Relaxed structures: amorphous SiO2/HfO2 with an oxide layer of 50% Ga and 50% Ho

Each slab has the added oxide between SiO2 below and HfO2 above. Learned potentials melted, quenched and relaxed it. DFT then relaxed only its middle, for up to 12 steps.

A slab (Ga4Hf24Ho4O108Si24), relaxed in r2SCAN:
164
Lattice="10.5 0 0 0 10.5 0 0 0 29" pbc="T T F"
O 5.676 0.878 5.229
O 5.989 3.707 5.361
O 4.788 8.552 5.445
O 7.83 5.786 5.637
O 5.156 6.067 5.992
Si 5.198 10.013 6.048
Si 5.959 2.256 6.112
Si 6.423 5.077 6.138
O -0.001 6.681 6.084
O 2.629 6.923 6.124
Si 4.192 7.309 6.351
O 2.158 2.069 6.506
O 1.403 4.589 6.501
Si 8.938 6.659 6.492
O 8.448 8.192 6.485
O 8.978 0.225 6.72
O 7.445 2.252 6.735
O 3.774 10.405 6.718
Si 1.363 6.176 6.824
O 10.113 2.678 7.027
O 6.44 9.789 7.069
O 4.737 2.256 7.212
Si 1.163 3.161 7.187
Si 3.377 1.341 7.301
Si 8.837 1.728 7.332
Si 8.029 9.513 7.277
O 6.666 4.734 7.732
O 4.245 7.67 7.949
O 8.926 6.031 8.002
O 1.363 6.406 8.452
O 6.693 7.176 8.572
O 1.645 3.34 8.743
Si 7.486 5.762 8.686
O 2.813 1.052 8.799
O 8.643 1.626 8.94
O 8.263 9.516 8.888
Si 5.213 7.354 9.189
Si 2.067 2.112 9.775
Si 8.248 0.335 9.855
Si 1.203 6.938 9.94
O 1.16 8.527 9.945
O 4.853 6.05 10.107
O 7.647 5.298 10.195
O 5.142 8.627 10.222
O 6.865 0.758 10.61
O 1.14 1.117 10.638
O 10.442 6.174 10.651
O 2.96 2.96 10.816
O 2.413 6.347 10.838
O 9.232 0.02 11.069
Ga 1.486 9.868 11.068
Si 3.885 6.143 11.419
O 6.877 3.278 11.617
O 3.296 9.944 11.643
Si 7.648 4.696 11.676
Si 4.615 8.904 11.746
Si 6.558 1.688 11.891
Si 0.044 5.378 12.047
O 9.21 4.422 12.135
O 4.994 1.744 12.224
Si 2.698 3.65 12.248
O 1.231 4.317 12.297
O 4.21 7.431 12.324
O 3.906 4.796 12.351
Si 9.695 0.068 12.612
O 0.428 9.443 12.606
O 5.579 9.582 12.811
O 7.041 5.6 12.858
Ga 3.553 0.86 12.975
O 10.175 1.462 13.157
O 0.197 6.524 13.223
O 7.306 1.491 13.334
O 2.971 2.616 13.438
O 8.671 9.737 13.613
Ho 5.382 3.276 14.056
Hf 10.016 8.276 14.233
O 2.724 10.475 14.307
Ho 9.042 2.701 14.388
Ga 7.995 5.541 14.516
Ho 6.571 10.109 14.618
O 8.45 7.262 14.845
O 9.718 4.694 14.86
O 5.145 1.314 14.989
O 7.257 3.917 14.998
O 2.314 5.086 14.977
Ga 0.677 5.71 14.979
O 0.743 7.41 15.72
O 10.441 9.767 15.65
O 4.537 4.112 15.798
Hf 3.672 0.327 15.942
Si 3.429 5.239 16.12
O 5.054 9.421 16.234
O 9.02 1.612 16.318
O 3.994 6.731 16.338
Si 9.264 0.026 16.482
O 7.888 9.663 16.505
O 3.184 1.586 17.43
O 2.672 9.621 17.449
Hf 0.924 8.504 17.458
O 2.905 4.698 17.595
O 6.323 1.794 17.747
O 9.478 4.391 17.681
Hf 4.321 8.137 17.718
Ho 4.588 3.177 17.943
O 6.413 4.528 17.872
O 6.34 7.522 17.867
O 9.882 10.068 17.949
Hf 7.933 3.193 17.977
O 9.909 7.356 18.176
Hf 8.082 8.334 18.283
O 2.204 7.3 18.35
Hf 2.834 0.571 19.203
O 8.35 1.697 19.291
Hf 9.661 5.545 19.255
Hf 6.221 5.872 19.331
O 4.681 9.7 19.337
Hf 6.188 0.645 19.375
O 1.237 1.824 19.369
Hf 2.812 5.668 19.355
O 4.477 6.926 19.404
Hf 10.143 0.802 19.547
O 8.005 6.823 19.639
O 4.503 1.698 19.713
O 7.771 9.63 19.725
O 8.041 4.292 19.819
O 4.51 4.45 19.804
O 0.992 4.85 19.813
O 1.101 9.72 19.77
O 2.783 0.323 21.452
O 6.283 0.327 21.453
O 9.775 0.328 21.454
O 2.784 5.573 21.452
O 6.282 5.576 21.451
O 9.775 5.577 21.452
O 2.788 3.047 21.644
O 6.288 3.05 21.649
O 9.787 3.052 21.649
O 2.788 8.298 21.645
O 6.288 8.301 21.65
O 9.786 8.302 21.649
Hf 1.038 4.164 21.936
Hf 4.537 4.165 21.936
Hf 8.036 4.167 21.939
Hf 1.038 9.414 21.936
Hf 4.539 9.415 21.937
Hf 8.036 9.417 21.941
Hf 2.788 1.578 23.036
Hf 6.287 1.579 23.039
Hf 9.786 1.581 23.038
Hf 2.788 6.827 23.034
Hf 6.288 6.828 23.038
Hf 9.786 6.83 23.037
O 1.034 0.285 23.406
O 4.538 0.285 23.409
O 8.033 0.288 23.413
O 1.034 5.535 23.404
O 4.537 5.534 23.407
O 8.032 5.537 23.411
O 1.04 2.726 23.462
O 4.535 2.726 23.463
O 8.038 2.729 23.465
O 1.04 7.976 23.462
O 4.537 7.976 23.463
O 8.039 7.979 23.465

A slab (Ga4Hf24Ho4O108Si24), relaxed in r2SCAN:
164
Lattice="10.5 0 0 0 10.5 0 0 0 29" pbc="T T F"
O 8.543 4.627 5.434
O 1.223 1.496 5.465
O 0.797 4.043 5.458
O 10.306 6.548 5.456
O 3.434 2.932 5.75
O 5.775 4.204 5.695
O 0.224 9.252 5.794
Si 10.056 5 5.939
Si 1.808 2.898 6.074
Si 1.114 0.074 6.247
Si 7.151 4.893 6.258
O 6.842 6.506 6.29
O 2.092 7.518 6.287
Si 0.482 7.724 6.338
O 2.669 10.062 6.3
O 4.549 8.046 6.596
Si 4.738 3.371 6.652
Si 3.081 8.616 6.934
Si 5.918 7.465 7.227
O 5.706 2.26 7.423
O 0.391 0.531 7.615
O 10.038 4.964 7.57
O 1.788 3.089 7.712
O 7.397 4.171 7.705
O 6.677 8.809 7.709
O 8.363 1.619 7.8
O 4.088 4.281 7.849
O 0.072 7.45 7.914
Si 7.131 2.637 8.19
Si 9.507 0.617 8.422
O 5.611 6.534 8.52
O 2.691 8.867 8.5
O 8.942 9.605 8.527
Si 2.647 4.184 8.584
O 1.87 5.605 8.574
Si 0.286 5.98 8.595
Si 7.537 9.067 9.055
O 6.865 2.659 9.79
Si 6.488 6.508 9.942
O 7.615 7.679 9.854
Si 2.919 9.484 9.945
O 9.744 1.063 9.953
O 10.092 5.778 10.021
O 6.976 10.217 10.024
O 2.56 3.675 10.107
O 4.477 9.814 10.207
O 2.146 0.366 10.303
O 7.444 5.239 10.353
Si 8.984 4.978 10.905
O 2.383 8.319 10.91
O 9.389 3.4 10.959
Si 5.753 10.288 11.068
Si 6.137 2.822 11.232
O 4.838 3.78 11.201
O 5.475 6.856 11.162
Si 9.7 1.852 11.347
O 5.731 1.289 11.642
Si 3.255 3.592 11.563
Si 2.049 0.916 11.844
O 0.653 1.693 12.019
O 3.171 2.05 12.147
O 5.943 9.227 12.279
O 9.18 5.55 12.387
O 8.679 1.227 12.495
O 6.993 3.442 12.497
Si 5.343 7.731 12.542
Si 2.304 8.491 12.523
O 2.666 4.526 12.721
O 2.303 10.121 12.795
O 3.77 7.876 13.037
O 1.087 7.683 13.099
Ho 0.79 5.628 13.519
O 6.023 6.962 13.777
Ga 8.967 10.369 13.773
Ga 7.207 2.291 13.929
Ho 7.706 5.484 13.953
O 8.634 8.597 14.24
O 5.328 1.944 14.502
O 0.025 0.215 14.616
O 7.528 0.645 14.624
O 1.862 2.643 14.81
Hf 3.75 3.147 14.81
O 9.607 5.526 15.028
O 7.748 3.626 15.138
O 2.136 6.159 15.095
O 4.634 4.817 15.359
Ho 4.181 7.245 15.355
O 4.679 9.385 15.393
Hf 5.862 0.32 15.749
Hf 0.852 1.34 15.9
Hf 8.533 8.196 16.143
Ga 1.278 6.916 16.448
O 10.08 2.717 16.639
O 7.769 6.412 16.649
O 7.119 9.442 16.644
Hf 8.822 4.327 16.704
O 3.83 2.739 16.779
O 10.38 7.972 16.967
O 2.448 0.55 17.142
O 2.741 7.914 17.086
O 5.096 6.58 17.217
Hf 4.743 4.514 17.449
O 0.215 5.402 17.439
O 6.393 1.325 17.518
O 10.354 0.277 17.568
O 6.76 4.389 17.803
O 2.845 5.272 17.809
Ga 1.396 9.829 18.139
Si 1.425 4.732 18.367
Hf 6.751 6.622 18.628
O 1.407 3.162 18.697
O 8.724 3.259 18.653
O 8.26 8.217 18.651
Hf 3.334 1.713 18.767
Hf 3.619 7.276 18.837
Ho 6.734 9.896 18.763
Hf 10.105 1.797 18.872
Hf 6.809 2.588 18.999
Hf 10.05 7.213 19.008
O 5.315 8.268 19.005
O 4.816 3.142 19.054
O 1.321 8.352 19.177
O 4.773 0.49 19.411
O 4.958 5.746 19.444
O 8.529 5.845 19.424
O 1.512 0.724 19.493
O 8.331 0.814 19.457
O 1.225 5.811 19.547
O 3.181 1.848 21.064
O 6.686 1.849 21.065
O 10.174 1.852 21.07
O 3.19 7.103 21.07
O 6.685 7.102 21.073
O 10.184 7.104 21.078
O 3.184 4.575 21.255
O 6.684 4.574 21.264
O 10.181 4.578 21.268
O 3.18 9.823 21.264
O 6.684 9.821 21.266
O 10.179 9.824 21.27
Hf 4.933 0.437 21.547
Hf 1.43 0.441 21.553
Hf 8.43 0.441 21.554
Hf 1.435 5.694 21.554
Hf 4.934 5.692 21.552
Hf 8.432 5.693 21.56
Hf 3.182 3.106 22.646
Hf 6.681 3.101 22.651
Hf 10.18 3.106 22.654
Hf 3.183 8.354 22.657
Hf 6.682 8.354 22.66
Hf 10.181 8.357 22.664
O 1.43 1.813 23.021
O 4.933 1.81 23.016
O 8.428 1.81 23.027
O 1.44 7.062 23.029
O 4.933 7.059 23.03
O 8.431 7.061 23.036
O 1.435 4.254 23.076
O 4.929 4.251 23.077
O 8.43 4.253 23.084
O 1.431 9.505 23.084
O 4.932 9.503 23.08
O 8.43 9.505 23.088

A slab (Ga4Hf24Ho4O108Si24), relaxed in r2SCAN:
164
Lattice="10.5 0 0 0 10.5 0 0 0 29" pbc="T T F"
O 4.267 8.167 5.31
O 4.216 2.88 5.438
O 5.078 5.465 5.364
O 3.462 0.288 5.553
O 1.594 2.156 5.832
O 9.48 2.924 5.75
O 6.843 3.628 5.803
O 1.657 8.867 5.949
Si 5.203 6.975 5.989
Si 3.172 1.799 6.109
Si 5.261 3.991 6.064
O 6.788 7.422 6.092
Si 3.259 9.254 6.06
O 10.28 0.239 6.185
O 8.656 5.58 6.273
O 9.494 8.159 6.321
Si 0.085 1.847 6.381
Si 8.335 3.964 6.377
Si 0.212 9.227 6.673
Si 8.275 7.118 6.753
O 4.516 6.729 7.429
O 3.715 9.208 7.631
O 3.427 1.845 7.72
O 4.916 3.97 7.676
O 0.013 2.103 7.983
O 8.313 3.641 7.958
O 0.502 9.185 8.291
O 8.092 7.309 8.373
Si 3.869 7.798 8.428
Si 4.4 2.756 8.649
Si 9.313 2.744 8.851
O 2.362 7.375 8.856
O 5.733 1.923 9.044
Si 1.107 8.222 9.411
O 8.301 1.746 9.634
Si 8.774 7.626 9.816
O 4.759 7.915 9.798
O 10.377 7.27 9.882
O 3.52 3.024 9.953
O 9.969 3.734 9.965
O 8.676 9.186 10.236
Si 6.794 1.715 10.268
O 1.769 9.232 10.471
O 6.679 0.227 10.901
O 7.916 6.758 10.893
O 1.229 2.295 11.186
Si 2.835 2.301 11.238
O 3.567 6.004 11.164
Si 4.427 7.358 11.272
Si 0.257 3.613 11.374
O 3.261 0.735 11.477
O 6.506 2.791 11.473
Si 8.004 9.98 11.503
O 1.264 4.908 11.564
Si 2.559 9.782 11.739
O 3.675 8.578 12.147
Si 2.749 5.012 12.181
O 5.657 7.025 12.292
Si 7.304 7.218 12.33
O 8.921 0.449 12.358
O 3.247 3.438 12.356
O 7.501 8.801 12.526
O 9.857 3.486 12.672
O 1.481 9.83 12.898
Si 6.227 2.832 13.101
O 8.083 6.417 13.489
O 5.346 1.578 13.598
O 5.546 4.238 13.58
O 3.019 5.685 13.643
O 7.599 2.679 13.978
Ho 8.983 4.369 14.34
Ho 8.896 0.935 14.389
Ho 4.123 7.624 14.424
Si 1.04 9.46 14.412
O 0.121 5.908 14.454
Ga 9.362 7.231 14.649
O 9.967 8.943 14.554
Ga 4.144 4.265 14.775
O 0.655 0.508 14.943
O 2.12 8.393 14.953
O 3.32 0.661 15.121
O 2.257 3.545 15.079
O 6.139 7.938 15.134
Ga 1.945 1.785 15.175
O 7.051 10.47 15.349
Hf 5.165 1.133 15.523
O 9.728 2.752 15.688
Ho 1.692 5.595 15.803
O 4.034 5.929 15.852
O 4.72 3.039 16.062
Si 6.524 9.119 16.124
O 8.714 6.487 16.18
O 4.99 9.637 16.61
O 7.541 8.856 17.414
O 0.334 4.753 17.463
O 2.278 7.223 17.537
O 0.442 0.919 17.625
O 5.781 1.422 17.6
O 8.422 1.102 17.744
Hf 9.674 2.738 17.666
O 8.302 4.313 17.807
O 2.902 4.417 17.762
Hf 4.029 6.227 17.919
O 10.247 8.046 17.901
O 3.264 1.096 17.963
Hf 9.402 6.128 17.95
Hf 4.392 2.912 18.17
Hf 9.618 9.932 18.15
O 5.442 4.796 18.271
Ga 4.319 10.036 18.32
O 5.23 7.66 18.502
Hf 6.983 1.153 19.229
Hf 1.704 1.05 19.251
O 0.528 2.811 19.262
Hf 1.59 4.541 19.296
Hf 1.459 7.915 19.257
Hf 6.86 8.28 19.309
Hf 7.041 4.364 19.353
O 7.926 6.377 19.517
O 5.756 10.006 19.501
O 0.359 6.205 19.595
O 2.995 9.586 19.578
O 0.512 9.822 19.58
O 5.773 2.759 19.689
O 8.31 9.821 19.74
O 8.319 2.744 19.781
O 3.008 2.843 19.797
O 3.019 6.242 19.777
O 1.863 1.038 21.41
O 7.113 1.035 21.411
O 1.863 4.536 21.412
O 7.11 4.537 21.412
O 1.863 8.037 21.41
O 7.113 8.033 21.41
O 4.391 1.038 21.611
O 9.643 1.034 21.61
O 4.391 4.54 21.611
O 9.641 4.532 21.611
O 4.392 8.038 21.609
O 9.641 8.035 21.608
Hf 3.28 2.788 21.895
Hf 8.53 2.783 21.896
Hf 3.279 6.289 21.896
Hf 8.53 6.284 21.895
Hf 3.28 9.787 21.895
Hf 8.531 9.786 21.895
Hf 0.619 1.033 22.998
Hf 5.866 1.036 22.998
Hf 0.617 4.532 22.998
Hf 5.865 4.537 22.999
Hf 0.616 8.033 22.997
Hf 5.868 8.036 22.997
O 1.914 2.785 23.368
O 4.72 2.789 23.424
O 7.161 2.785 23.367
O 9.973 2.783 23.423
O 1.914 6.287 23.369
O 4.723 6.29 23.422
O 7.165 6.288 23.37
O 9.974 6.284 23.42
O 1.914 9.785 23.368
O 4.722 9.786 23.422
O 7.163 9.788 23.367
O 9.973 9.783 23.422

A slab (Ga4Hf24Ho4O108Si24), relaxed in r2SCAN:
164
Lattice="10.5 0 0 0 10.5 0 0 0 29" pbc="T T F"
O 6.141 0.869 5.405
O 4.824 8.987 5.526
O 6.362 3.542 5.632
O 5.346 5.989 5.583
O 8.602 1.873 5.692
O 3.577 0.885 6.026
Si 7.016 2.098 6.032
Si 4.957 0.007 6.133
O 0.947 1.643 6.166
O 10.083 3.88 6.155
O 9.335 6.486 6.216
Si 5.143 7.518 6.193
O 1.465 5.712 6.26
Si 9.977 2.309 6.501
Si 5.979 4.816 6.562
Si 10.425 5.354 6.711
O 6.708 7.78 6.673
Si 2.174 0.802 6.846
O 1.809 9.721 6.818
Si 7.979 6.825 7.091
O 3.753 7.246 7.056
O 7.331 5.355 7.281
Si 2.366 6.455 7.41
O 6.782 2.084 7.645
O 5.356 10.391 7.731
O 5.014 4.557 7.842
O 9.706 1.882 8.047
O 1.222 7.476 7.956
Si 1.21 9.049 8.165
O 10.347 5.186 8.327
O 2.41 1.189 8.442
O 8.545 7.534 8.411
O 10.334 9.829 8.441
Si 6.513 0.741 8.502
O 2.702 5.34 8.537
O 7.905 10.429 8.52
Si 9.359 0.531 8.882
Si 4.13 4.897 9.158
O 2.03 9.4 9.528
O 4.631 6.376 9.712
Si 9.959 4.86 9.847
Si 2.401 0.443 9.891
O 6.19 1.119 10.014
O 9.762 3.278 10.039
Si 8.336 7.326 10.05
O 8.667 5.742 10.261
O 9.568 0.793 10.435
O 6.797 7.58 10.427
O 4.134 3.944 10.457
O 1.455 1.486 10.687
O 3.695 0.239 10.809
Si 10.452 2.057 10.883
O 0.559 5.16 11.031
Si 5.383 7.054 10.967
O 9.158 8.219 11.161
Si 6.544 1.466 11.561
O 6.269 3.085 11.644
O 4.685 8.363 11.65
Si 5.108 4.158 11.769
O 5.543 5.723 11.959
Si 4.348 9.929 12.058
O 7.971 1.285 12.186
O 0.091 2.757 12.331
O 5.606 0.415 12.423
Si 0.448 4.341 12.424
Si 9.305 8.555 12.79
O 1.89 4.522 13.105
O 4.427 3.737 13.202
O 10.029 9.943 13.29
O 3.429 9.934 13.388
O 9.802 4.83 13.472
O 10.333 7.493 13.494
O 7.878 8.636 13.635
Si 3 3.829 14.009
Ho 8.387 0.656 14.13
O 2.628 2.305 14.458
O 7.39 2.935 14.602
Ga 9.056 3.539 14.729
Ga 3.563 0.608 14.763
Ga 10.336 6.141 14.804
O 10.02 1.982 14.945
O 3.395 4.717 15.26
Ho 0.448 8.91 15.308
Ho 5.714 4.106 15.369
O 1.477 6.61 15.516
O 5.215 0.678 15.563
Ho 7.379 8.017 15.706
O 2.032 0.265 15.825
Ga 1.127 1.996 15.816
O 6.125 6.115 15.799
O 9.634 4.738 15.949
O 9.316 7.261 15.976
O 9.011 9.974 15.999
O 1.365 3.501 16.878
Hf 2.295 5.393 16.952
O 4.639 4.061 17.317
O 0.966 9.022 17.425
Hf 5.548 0.594 17.542
O 7.424 1.645 17.487
O 7.35 4.389 17.524
O 0.391 1.294 17.655
O 3.762 1.605 17.687
Hf 9.112 5.634 17.661
O 3.849 6.597 17.683
O 7.477 6.942 17.744
Hf 9.015 0.373 17.823
O 6.964 9.564 17.825
O 0.569 6.184 17.917
O 4.157 9.591 17.936
Hf 5.75 5.694 17.971
Hf 2.26 0.144 18.062
O 9.429 4.039 18.929
Hf 0.706 3.01 18.958
O 2.349 4.202 19.027
Hf 7.492 3.01 19.077
Hf 4.05 3.1 19.084
Hf 0.554 7.939 19.086
O 9.33 9.345 19.077
Hf 3.755 8.025 19.173
Hf 7.632 8.244 19.225
O 5.728 1.646 19.465
O 5.757 4.31 19.535
O 5.69 7.218 19.543
O 2.141 1.615 19.598
O 9.052 1.599 19.57
O 9.188 6.871 19.575
O 2.164 9.345 19.556
O 2.208 6.868 19.692
O 0.453 8.07 21.249
O 3.948 8.073 21.249
O 7.456 8.071 21.247
O 0.454 2.821 21.254
O 3.948 2.824 21.252
O 7.456 2.821 21.251
O 0.457 0.294 21.444
O 3.956 0.298 21.443
O 7.457 0.296 21.445
O 0.459 5.543 21.445
O 3.956 5.547 21.444
O 7.458 5.545 21.439
Hf 2.206 1.415 21.737
Hf 5.707 1.413 21.735
Hf 9.208 1.412 21.737
Hf 2.206 6.664 21.735
Hf 5.708 6.662 21.73
Hf 9.209 6.662 21.732
Hf 0.457 4.077 22.838
Hf 3.956 4.08 22.835
Hf 7.458 4.079 22.832
Hf 0.456 9.326 22.834
Hf 3.956 9.329 22.833
Hf 7.457 9.325 22.832
O 2.205 2.788 23.209
O 5.706 2.788 23.203
O 9.207 2.785 23.207
O 2.204 8.037 23.205
O 5.707 8.037 23.198
O 9.206 8.034 23.201
O 2.209 5.23 23.265
O 5.71 5.228 23.259
O 9.206 5.228 23.261
O 2.208 10.479 23.263
O 5.707 10.477 23.262
O 9.207 10.475 23.264

A slab (Ga4Hf24Ho4O108Si24), relaxed in r2SCAN:
164
Lattice="10.5 0 0 0 10.5 0 0 0 29" pbc="T T F"
O 1.266 4.502 5.274
O 0.423 7.21 5.382
O 9.204 5.132 5.451
O 2.024 1.841 5.599
O 6.231 4.824 5.639
O 7.524 7.031 5.707
O 1.295 9.807 5.667
Si 0.225 5.643 5.838
O 9.134 9.117 5.822
O 6.347 9.361 5.788
O 3.734 3.728 5.983
Si 7.704 5.474 6.045
Si 2.143 3.384 6.103
Si 0.193 8.676 6.107
O 3.873 10.435 6.191
Si 2.305 0.413 6.333
Si 7.675 8.526 6.269
Si 4.957 4.532 6.667
Si 5.14 9.681 6.864
O 4.251 5.845 7.306
O 0.579 5.734 7.432
O 1.551 3.405 7.645
O 7.866 5.01 7.594
O 4.654 8.32 7.603
O 0.396 8.59 7.699
O 2.048 0.667 7.916
O 5.615 3.677 7.884
O 7.579 8.41 7.894
O 5.914 10.472 8.066
O 7.849 2.363 8.333
Si 7.139 3.821 8.413
Si 4.088 7.032 8.393
Si 1.022 4.642 8.556
O 2.556 7.418 8.743
Si 7.001 9.549 8.889
Si 1.189 8.236 9.047
O 8.271 10.459 9.274
Si 2.345 0.389 9.471
O 10.245 4.779 9.593
Si 8.1 1.497 9.659
O 2.292 4.784 9.652
O 4.766 6.69 9.786
O 1.457 9.6 9.871
O 3.855 0.02 10.032
O 6.978 4.131 10.038
O 0.294 7.301 10.001
O 1.911 1.747 10.242
O 6.558 8.735 10.22
O 8.274 6.623 10.336
O 9.45 1.989 10.379
O 4.523 3.562 10.43
O 6.676 1.659 10.465
Si 9.825 6.102 10.531
Si 6.026 3.097 10.887
Si 3.231 4.395 10.906
Si 7.306 7.615 11.185
Si 4.548 7.032 11.362
Si 4.048 10.15 11.629
O 3.934 8.503 11.742
O 3.563 5.762 11.834
Si 2.023 1.871 11.858
O 6.042 6.849 11.929
Si 9.582 1.902 11.994
O 2.579 3.437 12.109
O 10.085 5.837 12.084
O 2.878 0.576 12.336
O 5.381 0.183 12.398
O 8.888 0.538 12.443
O 8.11 8.305 12.36
O 0.601 1.873 12.543
O 5.854 2.887 12.496
O 8.837 3.176 12.599
Si 5.674 1.486 13.368
Hf 8.915 9.524 13.648
Ga 9.479 5.574 13.788
O 0.334 9.45 13.848
O 7.061 1.348 14.215
Ga 8.156 2.945 14.241
Ho 2.519 4.928 14.223
O 4.466 1.645 14.411
O 7.839 4.786 14.436
O 0.346 4.634 14.533
O 9.351 7.285 14.633
Ga 0.584 8.068 14.937
O 4.655 4.605 15.141
O 1.963 6.88 15.08
O 8.152 9.768 15.532
O 2.357 3.33 15.634
O 9.094 2.331 15.691
Hf 4.225 2.734 16.021
Hf 6.517 4.913 16.05
O 6.401 2.763 16.288
Hf 7.649 1.04 16.478
Ho 0.329 3.645 16.501
O 6.073 6.92 16.461
Ho 8.206 7.667 16.535
O 0.364 8.393 16.806
Ga 1.699 6.935 16.987
O 8.175 5.551 17.153
O 0.247 5.754 17.311
O 3.308 8.088 17.304
O 3.84 1.324 17.408
O 2.886 5.644 17.675
O 6.337 10.302 17.703
O 9.19 0.803 17.845
O 5.426 4.709 17.771
Hf 4.654 6.672 17.982
Hf 4.072 9.867 18.067
O 2.084 10.244 18.316
O 1.702 3.106 18.388
O 9.653 3.564 18.499
O 8.483 8.347 18.618
Ho 10.494 9.688 18.557
Hf 9.35 5.43 18.879
O 5.205 8.309 19.015
O 7.252 2.655 19.179
Hf 2.548 1.514 19.283
Hf 2.484 4.656 19.395
Hf 6.9 9.308 19.381
Hf 9.098 1.973 19.534
Hf 5.867 3.936 19.566
O 3.959 3.093 19.658
O 4.159 0.295 19.857
O 0.527 0.981 19.906
O 7.551 5.449 19.875
O 0.72 5.62 19.904
O 4.275 5.709 19.871
O 7.866 0.375 20.03
O 2.443 4.326 21.556
O 5.946 4.318 21.559
O 9.442 4.321 21.556
O 2.438 9.572 21.556
O 5.944 9.569 21.561
O 9.434 9.572 21.559
O 2.441 6.848 21.742
O 5.94 6.842 21.749
O 9.438 6.846 21.746
O 2.443 1.596 21.757
O 5.943 1.593 21.764
O 9.441 1.597 21.76
Hf 0.69 0.482 22.045
Hf 0.689 5.731 22.034
Hf 4.189 5.729 22.04
Hf 7.69 5.727 22.04
Hf 4.191 0.482 22.052
Hf 7.692 0.479 22.053
Hf 2.443 3.068 23.142
Hf 5.944 3.064 23.146
Hf 9.444 3.067 23.144
Hf 2.439 8.312 23.135
Hf 5.941 8.31 23.14
Hf 9.439 8.311 23.138
O 0.692 4.357 23.507
O 4.19 4.355 23.511
O 7.695 4.355 23.514
O 0.686 9.601 23.51
O 4.185 9.6 23.514
O 7.688 9.599 23.519
O 0.694 1.916 23.573
O 4.192 1.916 23.578
O 7.694 1.914 23.581
O 0.691 7.161 23.561
O 4.187 7.16 23.566
O 7.689 7.158 23.566

A slab (Ga4Hf24Ho4O108Si24), relaxed in r2SCAN:
164
Lattice="10.5 0 0 0 10.5 0 0 0 29" pbc="T T F"
O 4.432 2.27 5.216
O 1.666 3.479 5.333
O 6.175 0.134 5.501
O 7.003 2.709 5.634
O 9.395 3.806 5.56
Si 5.783 1.675 5.943
Si 3.135 2.977 5.949
O 8.606 9.774 5.885
O 7.207 5.324 6.176
O 6.801 7.912 6.158
O 0.163 8.031 6.208
Si 0.353 3.848 6.284
Si 7.929 3.869 6.287
Si 7.053 9.508 6.327
O 0.58 0.2 6.441
O 3.737 4.37 6.514
Si 10.016 9.482 6.624
O 2.503 6.864 6.661
O 0.433 5.36 6.901
O 2.725 1.775 6.954
Si 6.63 6.561 7.063
Si 0.928 6.899 7.114
Si 3.577 5.791 7.26
Si 1.262 1.297 7.444
O 0.365 2.667 7.431
O 5.041 6.431 7.351
O 5.627 1.62 7.577
O 8.175 3.65 7.873
O 6.676 9.743 7.9
O 9.646 9.429 8.192
O 7.392 6.573 8.507
Si 6.426 0.661 8.635
O 2.892 5.455 8.691
O 0.65 7.372 8.669
O 1.536 0.612 8.873
O 7.923 1.244 8.898
Si 7.794 2.921 9.228
Si 10.268 8.54 9.438
O 6.497 3.949 9.486
Si 6.633 5.583 9.675
O 5.562 0.513 9.978
O 5.141 6.111 9.984
Si 3.607 5.539 10.18
Si 1.113 0.619 10.44
O 9.386 7.599 10.438
O 0.278 9.708 10.475
O 8.66 3.061 10.561
O 0.527 2.142 10.686
O 7.661 5.745 10.921
O 2.666 6.589 10.932
O 3.717 4.142 11.026
O 10.238 5.009 10.981
Si 10.091 3.363 11.23
Si 9.184 6.242 11.265
Si 5.805 0.94 11.513
O 2.234 0.433 11.599
O 5.769 2.532 11.694
O 7.208 0.339 12.023
Si 4.742 3.725 12.255
Si 2.384 7.179 12.413
O 3.233 8.583 12.412
O 4.673 0.304 12.479
O 5.607 5.061 12.532
O 0.815 7.561 12.625
Si 3.173 10.152 12.674
O 10.107 3.256 12.832
O 8.776 6.469 12.893
Ga 7.137 5.577 13.239
O 8.908 9.354 13.398
Si 7.864 0.059 13.486
O 2.837 6.158 13.537
O 4.121 3.05 13.57
O 8.647 1.399 13.949
O 7.827 3.944 13.968
Si 9.14 2.912 14.065
Hf 10.014 7.836 14.113
O 3.001 10.459 14.256
O 6.672 10.384 14.613
Ho 4.807 1.411 14.706
O 6.438 5.937 15.11
O 10.444 6.049 15.252
O 9.792 3.169 15.484
Ho 2.277 5.94 15.531
O 0.983 8.452 15.512
Ga 6.896 4.229 15.587
O 8.932 8.259 15.811
O 6.165 2.655 16.049
O 3.662 7.556 16.075
O 4.012 4.704 16.314
Ho 2.741 9.494 16.254
Ga 5.084 6.426 16.398
O 3.615 1.282 16.534
Ho 7.317 9.428 16.519
O 1.481 4.051 16.672
Hf 10.068 4.756 16.675
O 8.008 4.235 17.087
Hf 3.151 3.119 17.311
O 5.943 8.036 17.269
Hf 10.334 8.053 17.263
O 1.278 6.537 17.678
O 6.519 0.577 17.78
O 9.125 6.423 17.762
Hf 7.001 2.632 17.965
O 1.283 9.416 18.045
O 8.809 1.689 18.174
O 1.571 1.796 18.215
O 8.958 9.304 18.196
O 5.219 5.907 18.252
O 4.997 2.779 18.588
Ga 10.42 2.391 18.68
O 10.262 4.206 18.898
O 3.924 9.483 18.895
Hf 5.301 7.868 19.148
O 2.985 4.204 19.157
Hf 5.162 0.528 19.386
Hf 8.528 5.594 19.449
Hf 1.673 5.747 19.431
Hf 8.319 0.099 19.507
Hf 1.813 0.209 19.452
O 7.029 4.121 19.494
Hf 5.007 4.59 19.643
O 6.526 9.422 19.722
O 10.39 1.002 20.02
O 3.433 6.739 19.998
O 6.918 6.761 20.029
O 3.388 1.3 20.068
O 6.901 1.522 20.059
O 10.362 6.587 20.072
O 1.627 0.154 21.644
O 5.129 0.158 21.643
O 8.635 0.154 21.644
O 1.626 5.404 21.645
O 5.125 5.407 21.643
O 8.635 5.406 21.644
O 1.627 2.683 21.84
O 5.123 2.685 21.837
O 8.624 2.683 21.842
O 1.623 7.932 21.843
O 5.123 7.934 21.84
O 8.621 7.932 21.842
Hf 3.374 1.571 22.127
Hf 6.873 1.573 22.128
Hf 10.375 1.569 22.127
Hf 3.372 6.822 22.129
Hf 6.871 6.821 22.13
Hf 10.373 6.82 22.13
Hf 1.626 4.156 23.229
Hf 5.124 4.157 23.227
Hf 8.627 4.156 23.228
Hf 1.624 9.407 23.229
Hf 5.124 9.407 23.229
Hf 8.624 9.406 23.229
O 3.374 0.202 23.6
O 6.876 0.201 23.598
O 10.376 0.2 23.602
O 3.374 5.452 23.602
O 6.875 5.45 23.599
O 10.377 5.451 23.604
O 3.376 3.01 23.653
O 6.872 3.011 23.653
O 10.376 3.01 23.651
O 3.375 8.262 23.654
O 6.87 8.26 23.657
O 10.371 8.26 23.654
